Relaxed structures: Fm-3m TaC(100) on P4/mmm MnGa(001)

4 cells of TaC(100) on 5 of MnGa(001), with [01-1] along [120]; the film is strained by −1.8% and −1.8% in the plane and +0.6% along its normal. The learned potential PET-MAD placed the film on the substrate, for up to three pairs of terminations. DFT then relaxed up to 6 Å on each side of the interface, with the rest of the substrate held and the rest of the film rigid, and the same atoms of each slab alone.

The interface (24 C, 20 Ga, 20 Mn and 24 Ta atoms), relaxed in r2SCAN+rVV10:
88
Lattice="2.7659 5.5319 0 -5.5319 2.7659 0 0 0 40.32" pbc="T T F"
Ga -1.383 1.383 7.071
Ga -4.149 4.149 7.071
Ga -1.383 4.149 7.071
Ga 1.383 4.149 7.071
Ga -1.383 6.915 7.071
Mn 0 0 8.892
Mn -2.766 2.766 8.892
Mn 0 2.766 8.892
Mn -2.766 5.532 8.892
Mn 0 5.532 8.892
Ga -1.383 1.383 10.712
Ga -4.149 4.149 10.712
Ga -1.383 4.149 10.712
Ga 1.383 4.149 10.712
Ga -1.383 6.915 10.712
Mn 0 0 12.533
Mn -2.766 2.766 12.533
Mn 0 2.766 12.533
Mn -2.766 5.532 12.533
Mn 0 5.532 12.533
Ga -1.383 1.383 14.354
Ga -4.149 4.149 14.354
Ga -1.383 4.149 14.354
Ga 1.383 4.149 14.354
Ga -1.383 6.915 14.354
Mn -5.523 2.765 16.169
Mn -2.774 2.768 16.169
Mn 0.002 2.775 16.169
Mn -2.765 5.532 16.179
Mn -0.001 5.524 16.169
Ga -1.382 1.384 17.935
Ga 1.424 4.132 18.02
Ga -4.131 4.19 18.019
Ga -1.423 4.167 18.02
Ga -1.399 6.875 18.02
Mn 0.101 0.233 19.79
Mn -2.864 2.537 19.79
Mn -0.23 2.867 19.79
Mn 0.232 5.434 19.79
Mn -2.765 5.533 19.896
C -1.381 1.385 21.093
C -4.147 2.768 21.636
C 0.002 4.151 21.636
C -2.764 5.534 21.946
Ta 0.722 2.011 22.059
Ta -2.007 3.488 22.058
Ta 2.01 4.814 22.059
Ta -0.718 6.291 22.058
Ta -1.381 1.385 24.222
C 0.696 2.079 24.196
Ta -4.147 2.768 24.181
C -2.075 3.462 24.196
Ta 0.002 4.151 24.181
C 2.079 4.841 24.196
Ta -2.764 5.534 24.214
C -0.691 6.223 24.196
C -1.381 1.385 26.418
Ta 0.7 2.068 26.383
C -4.147 2.768 26.427
Ta -2.064 3.467 26.382
C 0.002 4.151 26.427
Ta 2.068 4.837 26.382
C -2.764 5.534 26.448
Ta -0.696 6.233 26.382
Ta -1.381 1.385 28.669
C 0.694 2.077 28.669
Ta -4.146 2.768 28.669
C -2.072 3.46 28.669
Ta 0.002 4.151 28.669
C 2.077 4.843 28.669
Ta -2.763 5.534 28.669
C -0.689 6.226 28.669
C -1.381 1.385 30.929
Ta 0.694 2.078 30.851
C -4.147 2.768 30.929
Ta -2.072 3.461 30.851
C 0.002 4.151 30.929
Ta 2.077 4.844 30.851
C -2.764 5.534 30.929
Ta -0.689 6.227 30.851
Ta -1.377 1.389 32.999
Ta -4.143 2.772 32.999
Ta 0.006 4.155 32.999
Ta -2.76 5.538 32.999
C 0.698 2.079 33.239
C -2.068 3.462 33.239
C 2.081 4.845 33.239
C -0.685 6.228 33.239

The strained slab of Fm-3m TaC(100) alone (24 C and 24 Ta atoms), relaxed in r2SCAN+rVV10:
48
Lattice="2.7659 5.5319 0 -5.5319 2.7659 0 0 0 25.6" pbc="T T F"
C -1.384 1.379 7.104
C -4.15 2.762 7.103
C -0.001 4.145 7.103
C -2.767 5.528 7.104
Ta 0.69 2.07 7.328
Ta -2.076 3.453 7.328
Ta 2.073 4.836 7.328
Ta -0.693 6.219 7.328
C 0.69 2.07 9.408
C -2.076 3.453 9.408
C 2.073 4.836 9.408
C -0.693 6.219 9.408
Ta -1.384 1.379 9.47
Ta -4.15 2.762 9.47
Ta -0.001 4.145 9.47
Ta -2.767 5.528 9.47
Ta 0.69 2.071 11.63
Ta -2.075 3.454 11.63
Ta 2.074 4.837 11.63
Ta -0.693 6.22 11.63
C -1.384 1.379 11.7
C -4.15 2.762 11.7
C -0.001 4.145 11.7
C -2.767 5.528 11.7
Ta -1.384 1.379 13.919
C 0.69 2.07 13.919
Ta -4.15 2.762 13.919
C -2.076 3.453 13.919
Ta -0.001 4.145 13.919
C 2.073 4.836 13.919
Ta -2.767 5.528 13.919
C -0.693 6.219 13.919
Ta 0.69 2.071 16.101
Ta -2.076 3.454 16.101
Ta 2.073 4.837 16.101
Ta -0.693 6.22 16.101
C -1.385 1.379 16.179
C -4.151 2.762 16.179
C -0.002 4.145 16.179
C -2.768 5.528 16.179
Ta -1.381 1.383 18.249
Ta -4.147 2.766 18.249
Ta 0.002 4.149 18.249
Ta -2.764 5.532 18.249
C 0.694 2.073 18.489
C -2.072 3.456 18.489
C 2.077 4.839 18.489
C -0.689 6.222 18.489
